Relaxed surfaces of MnAg7O12 (F-43m)

Miller indices refer to the conventional cell with roughly a = 10.0 Å. A slab's termination, or an adsorbate's site, needn't be the most stable one. Unless it was free, the lattice is the bulk crystal's, which may come from another functional.

A (111) slab (14 Ag, 2 Mn and 24 O atoms), relaxed in RPBE with the first 19 atoms held:
40
Lattice="7.3 0 0 -3.65 6.322 0 0 0 24.7002" pbc="T T F"
O -1.594 3.294 9.881
O 1.594 3.294 9.881
O 0 6.056 9.881
Ag 0 2.116 10.715
Ag 3.65 2.107 10.72
Ag -1.818 5.264 10.715
Ag 1.818 5.264 10.715
O 1.643 0.949 11.54
O 5.657 0.949 11.54
O 3.65 4.425 11.54
O 3.65 2.107 13.238
O 0 2.687 13.16
O -1.323 4.979 13.16
O 1.323 4.979 13.16
Ag 1.832 1.058 13.707
Ag 5.468 1.058 13.707
Mn 0 4.215 13.701
Ag 3.65 4.206 13.707
O 0 0 14.223
O 1.337 0.772 6.433
O 5.963 0.772 6.433
O 3.65 4.778 6.433
Mn 0 0 6.947
O 0 4.215 7.287
Ag -1.814 3.167 7.707
Ag 1.814 3.167 7.707
Ag 0 6.309 7.707
O 3.65 2.107 8.02
O 0 0 8.575
O 0 4.215 15.301
O 2.064 1.192 15.903
O 5.236 1.192 15.903
O 3.65 3.939 15.903
Ag 0 0 16.693
Ag -1.815 3.167 16.664
Ag 1.815 3.167 16.664
Ag 0 6.311 16.664
O 0 2.337 17.302
O -1.626 5.153 17.302
O 1.626 5.153 17.302

A (111) slab (14 Ag, 2 Mn and 24 O atoms), relaxed in RPBE with the first 20 atoms held:
40
Lattice="7.3 0 0 -3.65 6.322 0 0 0 24.7002" pbc="T T F"
O 0 2.337 6.148
O -1.626 5.153 6.148
O 1.626 5.153 6.148
Ag 0 0 6.758
Ag -1.815 3.167 6.787
Ag 1.815 3.167 6.787
Ag 0 6.311 6.787
O 2.064 1.192 7.547
O 5.236 1.192 7.547
O 3.65 3.939 7.547
O 0 4.215 8.149
O 0 0 9.227
Ag 1.832 1.058 9.744
Ag 5.468 1.058 9.744
Mn 0 4.215 9.75
Ag 3.65 4.206 9.744
O 3.65 2.107 10.212
O 0 2.687 10.29
O -1.323 4.979 10.29
O 1.323 4.979 10.29
O 1.607 0.928 11.998
O 5.692 0.928 11.998
O 3.65 4.466 11.998
Ag 3.65 2.107 12.713
Ag 0 2.093 12.755
Ag -1.837 5.275 12.755
Ag 1.837 5.275 12.755
O -1.591 3.296 13.471
O 1.591 3.296 13.471
O 0 6.052 13.471
O 0 0 14.862
O 3.65 2.107 15.344
Ag -1.812 3.168 15.681
Ag 1.812 3.168 15.681
Ag 0 6.308 15.681
O 0 4.215 16.102
Mn 0 0 16.492
O 1.337 0.772 17.003
O 5.962 0.772 17.003
O 3.65 4.778 17.003

A (111) slab with OH added as an adsorbate (14 Ag, 1 H, 2 Mn and 25 O atoms), relaxed in RPBE with the first 20 atoms held:
42
Lattice="7.3 0 0 -3.65 6.322 0 0 0 24.7002" pbc="T T F"
O 0 2.337 6.148
O -1.626 5.153 6.148
O 1.626 5.153 6.148
Ag 0 0 6.758
Ag -1.815 3.167 6.787
Ag 1.815 3.167 6.787
Ag 0 6.311 6.787
O 2.064 1.192 7.547
O 5.236 1.192 7.547
O 3.65 3.939 7.547
O 0 4.215 8.149
O 0 0 9.227
Ag 1.832 1.058 9.744
Ag 5.468 1.058 9.744
Mn 0 4.215 9.75
Ag 3.65 4.206 9.744
O 3.65 2.107 10.212
O 0 2.687 10.29
O -1.323 4.979 10.29
O 1.323 4.979 10.29
O 1.593 0.92 11.998
O 5.686 0.935 11.997
O 3.651 4.462 11.991
Ag -0.003 2.101 12.742
Ag 3.652 2.111 12.692
Ag -1.835 5.265 12.735
Ag 1.828 5.274 12.741
O -1.531 3.325 13.481
O 1.555 3.317 13.464
O -0.019 6.006 13.458
O 3.471 6.238 15.072
O 3.666 2.127 15.174
Ag 3.786 0.091 15.643
Ag 1.788 2.969 15.663
Ag 5.342 3.356 15.687
O 0.102 4.277 16.317
Mn 3.571 6.237 16.696
O 0.941 1.101 17.14
O 4.135 4.782 17.175
O 5.715 0.161 17.3
O 0.153 4.315 17.779
H 0.894 4.954 17.926

A (111) slab with OH added as an adsorbate (14 Ag, 1 H, 2 Mn and 25 O atoms), relaxed in RPBE with the first 20 atoms held:
42
Lattice="7.3 0 0 -3.65 6.322 0 0 0 24.7002" pbc="T T F"
O 1.337 0.772 5.183
O 5.963 0.772 5.183
O 3.65 4.778 5.183
Mn 0 0 5.697
O 0 4.215 6.037
Ag -1.814 3.167 6.457
Ag 1.814 3.167 6.457
Ag 0 6.309 6.457
O 3.65 2.107 6.77
O 0 0 7.325
O -1.594 3.294 8.631
O 1.594 3.294 8.631
O 0 6.056 8.631
Ag 0 2.116 9.465
Ag 3.65 2.107 9.47
Ag -1.818 5.264 9.465
Ag 1.818 5.264 9.465
O 1.643 0.949 10.29
O 5.657 0.949 10.29
O 3.65 4.425 10.29
O -0.005 2.722 11.838
O -1.333 5.013 11.976
O 1.314 5.018 11.99
O 3.655 2.123 12.085
Ag 1.832 1.091 12.509
Ag 5.476 1.087 12.523
Mn -0.011 4.213 12.468
Ag 3.645 4.233 12.465
O -0.004 0.047 12.963
O -0.023 4.09 14.08
O 3.618 3.914 14.599
O 2.052 1.277 14.719
O 5.332 1.198 14.795
Ag 1.854 3.244 15.443
Ag 3.657 6.304 15.435
Ag 3.635 0.042 15.476
Ag 5.419 3.244 15.511
O -1.731 5.277 16.045
O 1.483 5.122 16.291
O 0.002 2.686 16.553
H 0.578 4.211 17.498
O 0.137 3.345 17.801

A (111) slab with OH added as an adsorbate (14 Ag, 1 H, 2 Mn and 25 O atoms), relaxed in RPBE with the first 20 atoms held:
42
Lattice="7.3 0 0 -3.65 6.322 0 0 0 24.7002" pbc="T T F"
O 1.337 0.772 5.183
O 5.963 0.772 5.183
O 3.65 4.778 5.183
Mn 0 0 5.697
O 0 4.215 6.037
Ag -1.814 3.167 6.457
Ag 1.814 3.167 6.457
Ag 0 6.309 6.457
O 3.65 2.107 6.77
O 0 0 7.325
O -1.594 3.294 8.631
O 1.594 3.294 8.631
O 0 6.056 8.631
Ag 0 2.116 9.465
Ag 3.65 2.107 9.47
Ag -1.818 5.264 9.465
Ag 1.818 5.264 9.465
O 1.643 0.949 10.29
O 5.657 0.949 10.29
O 3.65 4.425 10.29
O 0 2.729 11.832
O -1.323 5.021 11.991
O 1.323 5.021 11.991
O 3.65 2.127 12.084
Ag 1.828 1.095 12.515
Ag 5.472 1.095 12.515
Mn 0 4.216 12.472
Ag 3.65 4.238 12.465
O 0 0.055 12.962
O 0 4.083 14.083
O 3.65 3.921 14.599
O 2.015 1.249 14.748
O 5.285 1.249 14.748
Ag 3.65 0.044 15.46
Ag -1.875 3.25 15.475
Ag 1.875 3.25 15.475
Ag 3.65 6.301 15.452
O -1.642 5.224 16.136
O 1.642 5.224 16.136
O 0 2.635 16.481
H 0 4.013 17.783
O 0 3.031 17.858

A (111) slab with O2H added as an adsorbate (14 Ag, 1 H, 2 Mn and 26 O atoms), relaxed in RPBE with the first 20 atoms held:
43
Lattice="7.3 0 0 -3.65 6.322 0 0 0 24.7002" pbc="T T F"
O 0 2.337 6.148
O -1.626 5.153 6.148
O 1.626 5.153 6.148
Ag 0 0 6.758
Ag -1.815 3.167 6.787
Ag 1.815 3.167 6.787
Ag 0 6.311 6.787
O 2.064 1.192 7.547
O 5.236 1.192 7.547
O 3.65 3.939 7.547
O 0 4.215 8.149
O 0 0 9.227
Ag 1.832 1.058 9.744
Ag 5.468 1.058 9.744
Mn 0 4.215 9.75
Ag 3.65 4.206 9.744
O 3.65 2.107 10.212
O 0 2.687 10.29
O -1.323 4.979 10.29
O 1.323 4.979 10.29
O 1.605 0.927 12.004
O 5.701 0.92 12.008
O 3.65 4.471 12.013
Ag 0.001 2.096 12.742
Ag 3.651 2.105 12.691
Ag -1.824 5.272 12.738
Ag 1.825 5.266 12.736
O -1.545 3.322 13.454
O 1.537 3.316 13.481
O 0.006 6.006 13.451
O 3.635 2.146 15.151
Ag 3.602 0.076 15.671
Ag 5.453 3.064 15.661
Ag 1.947 3.334 15.66
O -2.763 6.065 15.808
O -0.064 4.162 16.337
O 6.082 0.842 16.984
Mn 3.609 6.057 17.148
O 2.969 4.558 17.32
O -0.161 4.202 17.807
O -0.164 5.579 18.194
O 0.9 0.063 18.426
H -1.141 5.772 18.355

A (111) slab with O2H added as an adsorbate (14 Ag, 1 H, 2 Mn and 26 O atoms), relaxed in RPBE with the first 20 atoms held:
43
Lattice="7.3 0 0 -3.65 6.322 0 0 0 24.7002" pbc="T T F"
O 1.337 0.772 5.183
O 5.963 0.772 5.183
O 3.65 4.778 5.183
Mn 0 0 5.697
O 0 4.215 6.037
Ag -1.814 3.167 6.457
Ag 1.814 3.167 6.457
Ag 0 6.309 6.457
O 3.65 2.107 6.77
O 0 0 7.325
O -1.594 3.294 8.631
O 1.594 3.294 8.631
O 0 6.056 8.631
Ag 0 2.116 9.465
Ag 3.65 2.107 9.47
Ag -1.818 5.264 9.465
Ag 1.818 5.264 9.465
O 1.643 0.949 10.29
O 5.657 0.949 10.29
O 3.65 4.425 10.29
O -1.285 4.949 11.809
O 0.025 2.657 12.028
O 3.67 2.091 12.066
O 1.353 4.942 12.054
Ag 1.864 1.033 12.494
Ag 5.493 1.028 12.455
Mn -0.024 4.208 12.501
Ag 3.682 4.185 12.507
O -3.6 6.284 12.937
O -0.203 4.29 14.108
O 5.207 1.155 14.568
O 2.126 1.127 14.691
O 3.697 3.986 14.754
Ag 1.851 3.109 15.446
Ag 3.612 6.319 15.397
Ag 5.505 3.048 15.513
Ag 0.084 6.312 15.47
O 0.055 2.148 16.007
O 1.621 5.067 16.239
O -1.371 5.03 16.576
H 0.751 4.735 17.523
O -1.146 5.067 17.938
O 0.105 4.457 18.297

A (111) slab (14 Ag, 2 Mn and 24 O atoms), relaxed in RPBE with the first 20 atoms held:
40
Lattice="7.3 0 0 -3.65 6.322 0 0 0 24.7002" pbc="T T F"
O 1.337 0.772 5.183
O 5.963 0.772 5.183
O 3.65 4.778 5.183
Mn 0 0 5.697
O 0 4.215 6.037
Ag -1.814 3.167 6.457
Ag 1.814 3.167 6.457
Ag 0 6.309 6.457
O 3.65 2.107 6.77
O 0 0 7.325
O -1.594 3.294 8.631
O 1.594 3.294 8.631
O 0 6.056 8.631
Ag 0 2.116 9.465
Ag 3.65 2.107 9.47
Ag -1.818 5.264 9.465
Ag 1.818 5.264 9.465
O 1.643 0.949 10.29
O 5.657 0.949 10.29
O 3.65 4.425 10.29
O 0.002 2.677 11.886
O -1.329 4.982 11.884
O 1.332 4.982 11.886
O 3.652 2.106 12.092
Mn 0.001 4.214 12.407
Ag 1.833 1.057 12.518
Ag 5.469 1.057 12.518
Ag 3.651 4.206 12.518
O -3.649 6.321 12.962
O 0 4.215 14.011
O 2.06 1.186 14.711
O 5.246 1.186 14.711
O 3.653 3.944 14.711
Ag -1.807 3.169 15.447
Ag 1.812 3.168 15.445
Ag 0.003 6.303 15.447
Ag -3.647 6.321 15.494
O 0.003 2.347 16.08
O -1.615 5.147 16.082
O 1.618 5.146 16.08
